Relaxed point defects in PClS2Zn4 (I-42m)

Each is one defect in a periodic cell, named by the atoms that it adds and removes. Nearby atoms may have rearranged, and its site needn't be the most stable one. Unless it was free, the lattice is the bulk crystal's, which may come from another functional.

One interstitial S atom (Cl6P6S13Zn24, charge -2), relaxed in r2SCAN:
49
Lattice="2.7222 -8.1667 -5.5588 2.7222 8.1667 -5.5588 8.1667 -2.7222 5.5588" pbc="T T T"
P 5.477 -0.064 -11.049
S 8.144 0.027 -8.245
S 5.703 -2.626 -8.111
Zn 3.721 -3.776 -7.436
Zn 7.128 -1.475 -6.786
Zn 4.018 1.712 -6.836
P 2.797 -2.73 -5.617
Cl 10.886 -0.019 -5.481
Cl 5.46 -5.487 -5.436
P 8.272 -2.845 -5.417
Cl 5.476 0.019 -5.449
P 8.077 2.746 -5.388
Zn 3.968 -6.916 -4.087
Zn 3.953 -1.517 -4.102
Zn 3.854 4.098 -4.068
Zn 6.912 -4.037 -4.028
Zn 9.543 -1.606 -4.035
Zn 12.529 -3.902 -3.903
Zn 6.903 1.48 -3.924
S 10.909 -5.451 -3.805
S 8.171 -0.153 -2.825
S 2.703 -0.014 -2.798
S 5.255 2.717 -2.83
S 2.787 -5.396 -2.731
S 5.441 -2.716 -2.737
S 7.948 -5.522 -2.603
S 11.07 -2.479 -2.59
Zn 9.934 -4.449 -1.854
Zn 9.724 1.131 -1.625
Zn 6.51 4.239 -1.59
Zn 1.227 -1.245 -1.459
Zn 9.581 -9.835 -1.354
Zn 4.257 -4.186 -1.387
Zn 6.705 -1.269 -1.381
Zn 4.113 1.266 -1.428
Zn 6.536 -6.663 -1.275
Cl 8.211 2.767 -1.186
Cl 2.717 -2.696 0.004
P 5.43 0.056 -0.042
Cl 8.092 -2.719 0.083
P 10.795 0.116 0.089
Zn 9.777 -6.663 1.4
Zn 9.566 -1.266 1.438
Zn 4.214 -1.077 1.476
Zn 6.661 -4.185 1.556
Zn 6.577 1.166 1.558
S 8.286 -5.468 2.694
S 5.332 -2.622 2.741
S 8.052 -0.269 2.878

One interstitial S atom (Cl6P6S13Zn24, charge -1, atomic moments summing to 0.7 μB), loosely relaxed in r2SCAN:
49
Lattice="2.7222 -8.1667 -5.5588 2.7222 8.1667 -5.5588 8.1667 -2.7222 5.5588" pbc="T T T"
S 8.15 0.013 -8.25
S 5.665 -2.636 -8.141
Zn 3.734 -3.758 -7.386
Zn 7.097 -1.464 -6.784
Zn 4.003 1.674 -6.83
P 2.799 -2.739 -5.565
Cl 5.472 0.026 -5.46
Cl 10.889 -0.024 -5.469
P 2.767 8.129 -5.51
Cl 5.461 -5.476 -5.426
P 8.265 -2.852 -5.439
P 8.099 2.746 -5.404
Zn 3.983 -6.915 -4.082
Zn 3.97 -1.49 -4.09
Zn 3.871 4.074 -4.103
Zn 6.911 -4.032 -4.037
Zn 9.51 -1.604 -4.038
Zn 12.527 -3.87 -3.93
Zn 6.909 1.496 -3.931
S 10.894 -5.446 -3.78
S 8.162 -0.145 -2.831
S 2.7 -0.006 -2.796
S 5.262 2.73 -2.835
S 2.774 -5.425 -2.716
S 5.44 -2.722 -2.743
S 7.99 -5.525 -2.613
S 11.021 -2.53 -2.585
Zn 9.916 -4.453 -1.773
Zn 9.714 1.131 -1.643
Zn 6.533 4.246 -1.613
Zn 1.228 -1.257 -1.462
Zn 4.252 -4.193 -1.391
Zn 6.711 -1.278 -1.387
Zn 4.106 1.286 -1.433
Zn 9.571 -9.793 -1.344
Zn 6.557 -6.692 -1.273
Cl 8.235 2.794 -1.161
P 5.421 0.048 -0.066
Cl 2.716 -2.699 0.005
Cl 8.1 -2.709 0.091
P 10.772 0.109 0.075
Zn 9.771 -6.699 1.428
Zn 9.57 -1.271 1.436
Zn 4.213 -1.09 1.455
Zn 6.565 1.125 1.539
Zn 6.67 -4.185 1.555
S 8.289 -5.475 2.693
S 5.36 -2.604 2.734
S 8.082 -0.213 2.888

One interstitial P atom (Cl6P7S12Zn24, charge +1), relaxed in r2SCAN:
49
Lattice="2.7222 -8.1667 -5.5588 2.7222 8.1667 -5.5588 8.1667 -2.7222 5.5588" pbc="T T T"
S 5.428 -2.841 -8.495
Zn 7.082 -1.645 -7.502
Zn 3.68 1.625 -7.311
Zn 3.953 -3.927 -7.015
Cl 5.489 0.14 -6.662
P 2.743 -2.646 -5.592
Cl 10.855 0.005 -5.566
P 2.743 -8.145 -5.535
Cl 5.454 -5.397 -5.535
P 2.776 2.641 -5.529
Cl 5.437 5.443 -5.488
P 8.101 2.615 -5.425
P 7.523 -2.125 -5.288
P 5.983 -0.635 -4.751
Zn 4.063 3.884 -4.185
Zn 3.96 -6.875 -4.114
Zn 12.391 -3.925 -4.109
Zn 9.316 -1.295 -4.107
Zn 6.774 -3.913 -3.997
Zn 3.994 -1.584 -4.003
Zn 6.988 1.305 -3.925
S 10.734 -2.722 -2.976
S 5.558 -8.121 -2.897
S 2.656 -5.362 -2.871
S 8.121 -5.378 -2.788
S 2.724 -0.012 -2.753
S 5.43 2.718 -2.696
S 5.356 -2.852 -2.495
S 8.312 0.029 -2.485
Zn 7.052 3.893 -1.756
Zn 9.662 -4.174 -1.492
Zn 1.212 -1.185 -1.466
Zn 9.698 -9.61 -1.401
Zn 6.635 -6.627 -1.424
Zn 6.728 -1.297 -1.371
Zn 4.172 1.189 -1.41
Zn 4.087 -4.379 -1.303
Zn 9.817 1.313 -1.325
P 5.496 0.019 -0.017
Cl 8.099 2.819 0.016
Cl 8.174 -2.75 0.076
Zn 9.648 -6.572 1.388
Zn 6.681 -4.22 1.424
Zn 4.252 -1.23 1.362
Zn 9.653 -1.251 1.487
Zn 6.588 1.204 1.549
S 8.17 -5.406 2.788
S 5.473 -2.656 2.791
S 8.161 0.02 2.79

One interstitial P atom (Cl6P7S12Zn24, charge +3), loosely relaxed in r2SCAN:
49
Lattice="2.7222 -8.1667 -5.5588 2.7222 8.1667 -5.5588 8.1667 -2.7222 5.5588" pbc="T T T"
S 4.908 -3.054 -8.615
S 5.339 2.853 -8.212
Zn 3.967 1.409 -7.131
Zn 7.191 -0.931 -6.636
Zn 4.043 -4.219 -6.543
P 8.059 -2.686 -5.609
Cl 5.301 0.14 -5.58
P 2.753 -8.074 -5.51
P 2.731 -2.746 -5.518
Cl 5.391 5.473 -5.462
Cl 5.588 -5.507 -5.361
Zn 12.243 -3.809 -4.195
Zn 9.33 -1.449 -4.173
Zn 4.009 3.938 -4.247
Zn 6.955 1.59 -4.082
Zn 3.853 -6.802 -3.993
Zn 7.008 -3.944 -4.04
Zn 4.048 -1.717 -4.017
S 5.375 2.779 -2.851
S 5.434 -8.006 -2.784
S 8.312 -5.45 -2.84
S 10.783 -2.659 -2.779
S 8.101 0.008 -2.833
S 5.528 -2.811 -2.694
S 2.911 -0.211 -2.704
Zn 6.523 4.432 -1.664
Zn 9.545 1.317 -1.64
Zn 6.774 -6.565 -1.497
Zn 9.734 -4.271 -1.478
Zn 6.677 -1.226 -1.469
Zn 4.317 1.22 -1.516
Zn 4.219 -4.2 -1.351
Zn 1.241 -1.202 -1.372
Zn 9.452 -9.74 -1.323
Cl 8.117 3.078 -0.393
Cl 8.16 -8.139 0.014
P 5.504 -5.442 0.009
Cl 8.209 -2.801 0.005
P 5.53 0.049 -0.018
P 10.515 0.098 0.124
Zn 6.754 1.56 1.095
Zn 9.872 -1.829 1.335
Zn 9.586 -6.578 1.508
Zn 6.634 -4.157 1.485
Zn 4.223 -1.032 1.468
P 9.045 0.948 1.596
S 5.398 -2.587 2.692
S 8.142 -5.345 2.824
S 8.696 -0.475 3.109

One interstitial P atom (Cl6P7S12Zn24, charge -1), loosely relaxed in r2SCAN:
49
Lattice="2.7222 -8.1667 -5.5588 2.7222 8.1667 -5.5588 8.1667 -2.7222 5.5588" pbc="T T T"
P 5.449 -0.002 -11.04
S 5.351 -2.961 -8.553
S 8.128 -0.06 -8.263
S 5.402 2.7 -8.251
Zn 6.602 -1.673 -7.073
Zn 3.759 1.163 -7.084
Zn 3.892 -3.984 -7.042
P 4.908 -0.52 -6.003
Cl 5.41 -5.476 -5.562
P 8.035 -2.703 -5.631
Cl 6.36 0.937 -5.618
P 2.787 2.62 -5.627
Cl 10.838 -0.029 -5.517
Cl 5.461 5.44 -5.497
Zn 3.961 -1.479 -4.168
Zn 9.214 -1.434 -4.202
Zn 4.052 3.802 -4.206
Zn 6.905 -3.955 -4.123
Zn 12.326 -4.014 -4.12
Zn 3.92 -6.956 -3.976
Zn 7.326 1.865 -3.752
S 10.642 -2.826 -3.001
S 8.088 -5.507 -2.827
S 5.389 -2.762 -2.778
S 2.725 -0.005 -2.77
S 8.218 0.032 -2.691
S 5.485 2.769 -2.696
Zn 9.605 -4.307 -1.531
Zn 6.632 -1.245 -1.505
Zn 4.212 1.229 -1.458
Zn 9.669 -9.652 -1.369
Zn 6.622 -6.684 -1.398
Zn 4.234 -4.258 -1.381
Zn 1.276 -1.177 -1.385
Zn 9.749 1.238 -1.392
Zn 6.68 4.295 -1.405
P 10.796 -5.513 -0.02
Cl 8.263 -2.616 -0.025
P 5.425 -0.035 -0.018
Cl 8.133 2.68 -0.037
P 5.718 -5.199 0.094
Zn 6.639 1.186 1.447
Zn 9.685 -6.712 1.53
Zn 6.919 -3.986 1.533
Zn 4.205 -1.18 1.516
Zn 9.71 -1.19 1.47
S 5.473 -2.672 2.838
S 8.122 -0.05 2.769
S 8.228 -5.402 2.857

One interstitial P atom (Cl6P7S12Zn24, charge -3), loosely relaxed in r2SCAN:
49
Lattice="2.7222 -8.1667 -5.5588 2.7222 8.1667 -5.5588 8.1667 -2.7222 5.5588" pbc="T T T"
S 5.457 -2.815 -8.492
S 7.948 0.072 -8.475
Zn 3.794 1.648 -7.6
Zn 3.91 -4.088 -7.202
Zn 6.873 -1.458 -7.21
P 8.16 -2.655 -5.784
P 2.856 2.652 -5.811
Cl 5.444 -5.43 -5.671
P 8.159 2.639 -5.568
Cl 5.48 -0.056 -5.544
Zn 3.912 -6.855 -4.287
Zn 6.869 -3.686 -4.261
Zn 3.982 -1.508 -4.268
Zn 4.016 3.92 -4.313
Zn 12.376 -4.04 -4.235
Cl 10.938 -0.124 -4.228
Zn 6.901 1.41 -4.14
Zn 9.233 -1.679 -4.048
Zn 9.221 -7.11 -3.703
S 7.934 -5.142 -2.971
S 2.827 -0.071 -2.86
S 5.395 2.671 -2.855
S 8.204 5.208 -2.88
S 2.929 -5.362 -2.837
S 10.839 -2.963 -2.843
S 5.387 -2.653 -2.807
S 8.053 -0.076 -2.73
P 8.533 -7.842 -1.601
Zn 9.67 1.212 -1.56
Zn 6.615 -6.74 -1.481
Zn 9.519 -4.382 -1.535
Zn 1.316 -1.204 -1.472
Zn 4.262 1.167 -1.466
Zn 6.701 4.127 -1.533
Zn 4.293 -4.18 -1.402
Zn 6.556 -1.196 -1.385
P 10.933 -5.496 -0.152
Cl 8.213 2.692 -0.16
Cl 2.731 -2.755 -0.117
Cl 8.183 -2.786 -0.044
P 5.415 0.025 0.091
Zn 9.928 -1.334 1.243
Zn 6.731 -4.345 1.387
Zn 9.811 -6.577 1.464
Zn 4.648 -0.803 2.137
S 8.495 -0.214 2.519
S 8.259 -5.383 2.772
Zn 6.925 -1.589 4.034
P 8.17 -2.756 5.486

One interstitial P atom (Cl6P7S12Zn24, charge +2, atomic moments summing to 0.6 μB), relaxed in r2SCAN:
49
Lattice="2.7222 -8.1667 -5.5588 2.7222 8.1667 -5.5588 8.1667 -2.7222 5.5588" pbc="T T T"
S 5.416 -2.84 -8.51
Zn 7.084 -1.659 -7.542
Zn 3.673 1.648 -7.34
Zn 3.979 -3.933 -7.007
Cl 5.453 0.086 -6.619
P 2.812 -2.601 -5.588
P 2.735 2.628 -5.555
P 2.742 -8.144 -5.544
Cl 5.48 -5.377 -5.524
P 8.09 2.593 -5.471
Cl 5.431 5.436 -5.512
P 7.555 -2.167 -5.328
P 6.054 -0.699 -4.766
Zn 4.024 3.896 -4.218
Zn 3.971 -6.88 -4.133
Zn 12.383 -3.921 -4.127
Zn 9.336 -1.285 -4.118
Zn 6.801 -3.941 -3.973
Zn 3.967 -1.574 -3.902
Zn 6.994 1.377 -3.891
S 10.733 -2.718 -2.98
S 5.546 -8.124 -2.904
S 2.667 -5.374 -2.879
S 8.149 -5.383 -2.757
S 2.723 0.011 -2.745
S 5.403 2.719 -2.722
S 5.376 -2.842 -2.493
S 8.264 0.022 -2.507
Zn 7.036 3.888 -1.757
Zn 9.671 -4.147 -1.468
Zn 1.208 -1.187 -1.468
Zn 9.697 -9.613 -1.409
Zn 6.657 -6.667 -1.439
Zn 4.175 1.2 -1.393
Zn 4.059 -4.364 -1.315
Zn 6.725 -1.31 -1.321
Zn 9.784 1.332 -1.334
Cl 8.157 -8.135 0.004
P 5.496 0.032 -0.001
Cl 8.107 2.809 -0.01
Cl 8.148 -2.775 0.097
Zn 9.696 -6.53 1.414
Zn 6.641 -4.239 1.444
Zn 4.247 -1.234 1.359
Zn 9.629 -1.248 1.489
Zn 6.605 1.207 1.56
S 8.16 -5.406 2.78
S 5.456 -2.658 2.79
S 8.167 0.03 2.807

One interstitial P atom (Cl6P7S12Zn24, charge -2, atomic moments summing to 0.6 μB), relaxed in r2SCAN:
49
Lattice="2.7222 -8.1667 -5.5588 2.7222 8.1667 -5.5588 8.1667 -2.7222 5.5588" pbc="T T T"
S 5.465 -2.778 -8.463
S 7.971 0.072 -8.454
Zn 3.822 1.634 -7.494
Zn 3.968 -4.035 -7.171
Zn 6.901 -1.46 -7.153
Cl 5.46 -5.445 -5.66
P 8.187 -2.68 -5.741
Cl 5.469 -0.053 -5.559
P 8.162 2.689 -5.534
Zn 6.928 -3.828 -4.263
Zn 3.984 -1.518 -4.258
Cl 10.981 -0.102 -4.264
Zn 3.998 3.944 -4.284
Zn 3.897 -6.845 -4.229
Zn 12.361 -4.036 -4.228
Zn 6.902 1.421 -4.14
Zn 9.26 -1.634 -4.049
S 8.047 -5.266 -2.923
S 5.434 -2.707 -2.857
S 2.787 -0.04 -2.897
S 5.416 2.717 -2.865
S 2.926 -5.359 -2.775
S 10.855 -2.923 -2.827
S 8.075 -0.045 -2.748
P 8.246 -8.125 -1.688
Zn 6.586 -6.667 -1.455
Zn 9.593 -4.337 -1.517
Zn 1.341 -1.184 -1.452
Zn 6.585 -1.233 -1.463
Zn 4.244 1.207 -1.549
Zn 9.661 1.251 -1.545
Zn 6.739 4.162 -1.538
Zn 4.311 -4.145 -1.391
P 10.985 -0.031 -0.213
Cl 8.208 2.719 -0.151
P 10.918 -5.527 -0.125
Cl 2.733 -2.753 -0.107
Cl 8.191 -2.763 -0.067
P 0.035 -0.035 -0.034
P 5.387 -0.003 -0.039
Zn 9.829 -1.291 1.243
Zn 6.779 -4.326 1.403
Zn 9.819 -6.569 1.534
Zn 4.486 -0.94 1.842
Zn 6.408 0.934 1.781
S 8.406 -0.122 2.57
S 5.513 -2.909 2.659
S 8.271 -5.362 2.807
Zn 7.028 -1.584 4.05

One interstitial Zn atom (Cl6P6S12Zn25, charge +2), relaxed in r2SCAN:
49
Lattice="2.7222 -8.1667 -5.5588 2.7222 8.1667 -5.5588 8.1667 -2.7222 5.5588" pbc="T T T"
S 5.443 -2.76 -8.381
Zn 4.023 1.468 -7.06
Zn 4.008 -3.988 -6.857
Zn 6.987 -1.363 -6.944
P 2.758 -8.117 -5.566
P 8.14 -2.735 -5.577
Cl 5.407 0.029 -5.589
Cl 10.876 0.002 -5.559
Cl 5.427 5.449 -5.55
Cl 5.469 -5.442 -5.54
P 2.724 2.687 -5.548
P 8.163 2.72 -5.549
Zn 9.387 -1.495 -4.154
Zn 4.158 3.933 -4.19
Zn 3.952 -6.877 -4.096
Zn 6.934 -3.937 -4.09
Zn 3.955 -1.531 -4.076
Zn 6.959 1.49 -4.096
Zn 12.423 -3.769 -4.03
S 5.427 -8.138 -2.799
S 2.719 -5.407 -2.766
S 8.144 -5.417 -2.751
S 5.451 -2.725 -2.77
S 10.859 -2.671 -2.752
S 2.749 -0.033 -2.755
S 8.155 -0.038 -2.808
S 5.456 2.693 -2.778
Zn 9.737 1.117 -1.644
Zn 6.578 4.319 -1.582
Zn 6.653 -6.658 -1.459
Zn 4.245 -4.215 -1.454
Zn 9.669 -4.225 -1.468
Zn 1.219 -1.225 -1.455
Zn 6.673 -1.237 -1.46
Zn 9.521 -9.708 -1.356
Zn 4.209 1.236 -1.446
P 10.883 -5.426 0.006
Cl 8.165 -2.739 0.027
P 5.43 -0.02 -0.021
Cl 8.149 2.749 0.076
Zn 9.54 1.339 1.31
Zn 9.661 -1.453 1.409
Zn 4.189 -1.209 1.444
Zn 9.664 -6.659 1.453
Zn 6.659 -4.24 1.477
Zn 6.496 1.196 1.528
S 8.176 -5.441 2.784
S 5.436 -2.699 2.752
S 8.206 0.018 2.76

One interstitial Zn atom (Cl6P6S12Zn25, charge +1, atomic moments summing to 0.6 μB), relaxed in r2SCAN:
49
Lattice="2.7222 -8.1667 -5.5588 2.7222 8.1667 -5.5588 8.1667 -2.7222 5.5588" pbc="T T T"
P 5.444 -0.061 -11.047
S 5.495 -2.775 -8.255
S 5.424 2.747 -8.296
Zn 3.935 1.526 -7.012
Zn 4.004 -4.065 -6.863
Zn 6.987 -1.387 -6.932
P 8.16 -2.756 -5.584
Cl 5.385 0.05 -5.584
Cl 5.466 -5.49 -5.488
P 2.751 -2.736 -5.547
Cl 10.896 -0.016 -5.541
Cl 5.451 5.447 -5.545
Zn 9.417 -1.528 -4.162
Zn 4.027 3.979 -4.184
Zn 3.912 -6.927 -4.06
Zn 6.962 -3.958 -4.085
Zn 3.959 -1.536 -4.063
Zn 6.94 1.49 -4.116
Zn 12.416 -3.9 -3.935
S 8.153 -0.059 -2.861
S 5.388 2.704 -2.863
S 5.439 -8.133 -2.775
S 8.191 -5.44 -2.752
S 5.471 -2.729 -2.758
S 10.864 -2.693 -2.728
S 2.766 -0.038 -2.725
Zn 9.625 1.232 -1.65
Zn 6.568 4.292 -1.638
Zn 6.68 -6.655 -1.457
Zn 6.685 -1.216 -1.455
Zn 4.245 -4.22 -1.446
Zn 9.689 -4.247 -1.442
Zn 1.225 -1.248 -1.425
Zn 4.263 1.241 -1.444
Zn 9.549 -9.802 -1.34
Cl 8.16 2.874 -0.584
P 5.461 -5.446 0.011
Cl 8.197 -2.726 0.023
P 5.532 0.065 0.015
P 10.766 0.055 0.016
Zn 9.296 1.515 1.282
Zn 4.236 -1.127 1.437
Zn 9.672 -6.67 1.453
Zn 6.678 -4.197 1.454
Zn 9.669 -1.385 1.483
Zn 6.712 1.212 1.583
S 8.203 -5.422 2.743
S 5.419 -2.662 2.702
S 8.201 -0.164 2.93

Cl in place of one Zn atom (Cl7P6S12Zn23, charge +1), relaxed in r2SCAN:
48
Lattice="2.7222 -8.1667 -5.5588 2.7222 8.1667 -5.5588 8.1667 -2.7222 5.5588" pbc="T T T"
S 5.448 -2.684 -8.347
S 8.344 -0.169 -8.142
S 5.251 2.862 -8.114
Zn 4.012 -3.936 -6.967
Zn 6.901 -1.506 -6.978
Zn 3.915 1.439 -6.929
Cl 5.629 -5.256 -5.757
P 8.254 -2.688 -5.551
P 2.719 -2.727 -5.534
Cl 5.444 -0.009 -5.523
Cl 3.606 -7.295 -4.39
Zn 6.916 -3.906 -4.154
Zn 12.246 -4.057 -4.075
Zn 3.939 -1.498 -4.076
Zn 9.467 -1.467 -4.086
Zn 6.972 1.516 -4.108
Zn 3.965 3.99 -4.103
S 8.172 -5.404 -2.826
S 5.45 -2.726 -2.779
S 8.173 -0.002 -2.797
S 5.479 2.757 -2.821
S 10.846 2.753 -2.777
S 10.882 -2.741 -2.732
S 2.751 0.033 -2.742
Zn 9.636 -9.559 -1.542
Zn 6.7 -6.629 -1.501
Zn 4.222 -4.223 -1.479
Zn 1.323 -1.304 -1.536
Zn 6.672 -1.223 -1.47
Zn 9.656 1.218 -1.488
Zn 6.687 4.257 -1.518
Zn 9.629 -4.246 -1.434
Zn 4.26 1.32 -1.433
P 10.681 5.235 -0.168
Cl 8.282 -8.2 0.039
P 5.469 -5.44 -0.02
Cl 8.185 -2.704 0.013
Cl 2.69 -2.634 0.046
P 5.448 0.003 -0.007
P 10.861 0.04 0.033
Cl 8.122 2.695 -0.008
Zn 6.706 -4.198 1.402
Zn 9.669 -6.641 1.517
Zn 4.268 -1.227 1.486
Zn 9.675 -1.247 1.481
Zn 6.662 1.229 1.454
S 5.513 -2.743 2.756
S 8.197 0.05 2.782

Cl in place of one Zn atom (Cl7P6S12Zn23, charge -1), loosely relaxed in r2SCAN:
48
Lattice="2.7222 -8.1667 -5.5588 2.7222 8.1667 -5.5588 8.1667 -2.7222 5.5588" pbc="T T T"
S 5.476 -2.65 -8.281
S 8.173 -0.035 -8.303
S 5.382 2.735 -8.204
Zn 7.089 -1.496 -6.977
Zn 4.006 -3.945 -6.941
Zn 3.961 1.592 -6.89
Cl 5.857 -5.052 -5.823
P 8.183 2.677 -5.586
P 2.734 -2.74 -5.496
P 8.3 -2.678 -5.477
Cl 5.369 5.49 -5.541
Cl 5.439 -0.005 -5.441
Cl 3.804 -6.963 -5.232
Zn 3.965 -1.494 -4.062
Zn 9.531 -1.433 -4.069
Zn 6.955 1.482 -4.111
Zn 7.046 -3.878 -4.025
Zn 3.935 3.991 -4.049
Zn 12.414 -3.867 -3.946
S 8.059 5.378 -2.919
S 8.18 -0.009 -2.763
S 10.819 2.624 -2.837
S 5.466 2.716 -2.801
S 8.193 -5.452 -2.735
S 5.453 -2.736 -2.74
S 2.699 -0.027 -2.71
S 10.905 -2.688 -2.648
Zn 1.193 -1.393 -1.555
Zn 6.633 -6.744 -1.502
Zn 4.193 -4.287 -1.465
Zn 6.662 -1.218 -1.455
Zn 6.645 4.214 -1.456
Zn 9.672 -4.245 -1.392
Zn 9.629 1.206 -1.404
Zn 4.21 1.274 -1.422
P 10.622 5.235 -0.255
Cl 8.253 -8.185 0.019
P 5.451 0.015 0.006
Cl 8.188 2.745 0.045
Cl 8.162 -2.72 0.062
P 10.825 0.017 0.114
Zn 6.663 -4.259 1.412
Zn 9.743 -6.738 1.543
Zn 4.14 -1.147 1.457
Zn 6.676 1.229 1.477
Zn 9.628 -1.241 1.562
S 8.128 0.004 2.855
Zn 6.727 -1.525 3.938

Cl in place of one Zn atom (Cl7P6S12Zn23, charge -3), loosely relaxed in r2SCAN:
48
Lattice="2.7222 -8.1667 -5.5588 2.7222 8.1667 -5.5588 8.1667 -2.7222 5.5588" pbc="T T T"
S 5.302 -2.582 -8.387
S 8.144 -0.351 -8.195
S 5.258 2.725 -8.172
Zn 3.738 -3.974 -7.178
Zn 6.91 -1.716 -6.921
Zn 3.803 1.616 -6.914
P 3.008 -7.806 -5.495
P 2.758 -2.856 -5.472
Cl 5.431 -0.077 -5.46
Cl 5.368 5.391 -5.479
P 8.12 -2.91 -5.44
Cl 10.835 -0.083 -5.376
Zn 7.02 1.419 -4.201
Zn 4.024 -1.612 -4.08
Zn 9.403 -1.565 -4.118
Zn 12.693 -3.504 -4.023
Zn 3.873 3.954 -3.952
Cl 5.396 -5.66 -3.917
Zn 6.935 -4.034 -3.885
S 2.648 -0.168 -2.867
S 5.538 2.621 -2.901
S 8.182 -0.041 -2.762
S 8.14 5.324 -2.767
S 10.894 -2.698 -2.693
S 10.828 2.695 -2.735
S 8.339 -5.446 -2.591
S 5.461 -2.633 -2.6
Zn 6.37 -6.608 -1.863
Zn 4.185 1.068 -1.63
Zn 4.114 -4.261 -1.468
Zn 1.053 -1.176 -1.377
Zn 6.656 -1.121 -1.362
Zn 9.61 1.231 -1.386
Zn 6.615 4.1 -1.434
Zn 9.808 -4.231 -1.329
Cl 2.856 2.884 -1.243
P 5.466 -5.489 -0.094
Cl 8.139 -2.751 0.039
P 5.311 0.023 0.041
Cl 8.114 2.68 -0.041
P 10.764 0.019 0.158
Zn 6.549 1.302 1.426
Zn 9.617 -6.784 1.525
Zn 6.624 -4.326 1.453
Zn 4.154 -1.305 1.506
Zn 9.567 -1.275 1.568
S 7.939 -0.057 2.695
Zn 6.919 -1.65 4.155

Cl in place of one Zn atom (Cl7P6S12Zn23, charge -2, atomic moments summing to 0.5 μB), loosely relaxed in r2SCAN:
48
Lattice="2.7222 -8.1667 -5.5588 2.7222 8.1667 -5.5588 8.1667 -2.7222 5.5588" pbc="T T T"
S 5.325 -2.608 -8.332
S 8.054 -0.341 -8.281
S 5.264 2.652 -8.229
Zn 3.743 -3.947 -7.145
Zn 6.932 -1.689 -6.893
Zn 3.833 1.623 -6.876
P 2.747 -2.852 -5.45
Cl 5.372 5.399 -5.539
P 8.141 -2.889 -5.429
Cl 5.427 -0.058 -5.448
Cl 10.859 -0.097 -5.434
Zn 7.024 1.433 -4.198
Zn 4.048 -1.63 -4.082
Zn 9.388 -1.536 -4.087
Cl 5.386 -5.649 -3.961
Zn 6.941 -4.022 -3.89
Zn 3.869 3.921 -3.918
Zn 12.598 -3.565 -3.838
S 5.572 2.659 -2.879
S 2.698 -0.166 -2.848
S 8.152 5.363 -2.788
S 8.189 -0.01 -2.747
S 10.828 2.708 -2.735
S 8.317 -5.445 -2.588
S 10.854 -2.681 -2.633
S 5.477 -2.642 -2.598
Zn 6.337 -6.629 -1.902
Zn 4.264 1.091 -1.63
Zn 9.516 -9.602 -1.458
Zn 4.148 -4.329 -1.54
Zn 1.274 -1.313 -1.418
Zn 6.679 -1.134 -1.356
Zn 9.617 1.247 -1.366
Zn 6.647 4.151 -1.428
Zn 9.753 -4.24 -1.279
Cl 2.809 2.815 -1.277
P 5.479 -5.505 -0.107
P 5.352 0.034 0.041
Cl 8.155 2.74 -0.001
Cl 8.156 -2.734 0.08
P 10.767 0.026 0.172
Zn 6.639 -4.298 1.418
Zn 6.56 1.35 1.415
Zn 4.16 -1.263 1.498
Zn 9.626 -6.77 1.559
Zn 9.591 -1.269 1.602
S 7.954 -0.018 2.699
P 8.12 -2.706 5.439

S in place of one Zn atom (Cl6P6S13Zn23, charge +2), loosely relaxed in r2SCAN:
48
Lattice="2.7222 -8.1667 -5.5588 2.7222 8.1667 -5.5588 8.1667 -2.7222 5.5588" pbc="T T T"
P 5.414 0 -10.967
S 5.418 -2.73 -8.398
S 7.884 -0.002 -8.395
S 5.422 2.427 -8.361
Zn 3.982 -3.953 -7.02
Zn 6.759 -1.562 -6.945
Zn 3.861 1.268 -6.906
Cl 5.71 -5.184 -5.889
P 2.734 -2.753 -5.555
P 8.256 -2.605 -5.616
P 2.759 2.721 -5.58
Cl 5.41 -0.046 -5.494
P 8.188 2.686 -5.533
Zn 6.991 -3.888 -4.226
S 3.891 -6.935 -4.135
Zn 9.386 -1.45 -4.051
Zn 6.962 1.465 -4.077
Zn 3.97 3.914 -4.087
Zn 12.246 -4.025 -4.013
Zn 3.87 -1.505 -4.046
S 8.143 -5.444 -2.873
S 5.455 -2.743 -2.84
S 5.516 2.753 -2.812
S 10.787 -2.793 -2.748
S 2.726 0.04 -2.735
S 8.17 0.008 -2.737
Zn 6.653 -6.561 -1.548
Zn 4.367 -4.218 -1.473
Zn 6.652 -1.256 -1.454
Zn 4.269 1.303 -1.474
Zn 6.696 4.255 -1.491
Zn 9.688 -9.519 -1.413
Zn 9.571 -4.303 -1.417
Zn 1.343 -1.211 -1.379
Zn 9.671 1.234 -1.446
Cl 8.183 -8.141 -0.022
Cl 2.744 -2.73 -0.014
Cl 8.162 -2.734 0.016
P 5.444 0.018 -0.021
Cl 8.199 2.759 0.016
Zn 9.562 -6.621 1.396
Zn 6.707 -4.181 1.445
Zn 4.269 -1.281 1.387
Zn 9.683 -1.236 1.443
Zn 6.691 1.185 1.456
S 5.525 -2.666 2.825
S 8.206 0.006 2.773
S 8.191 -5.383 2.856
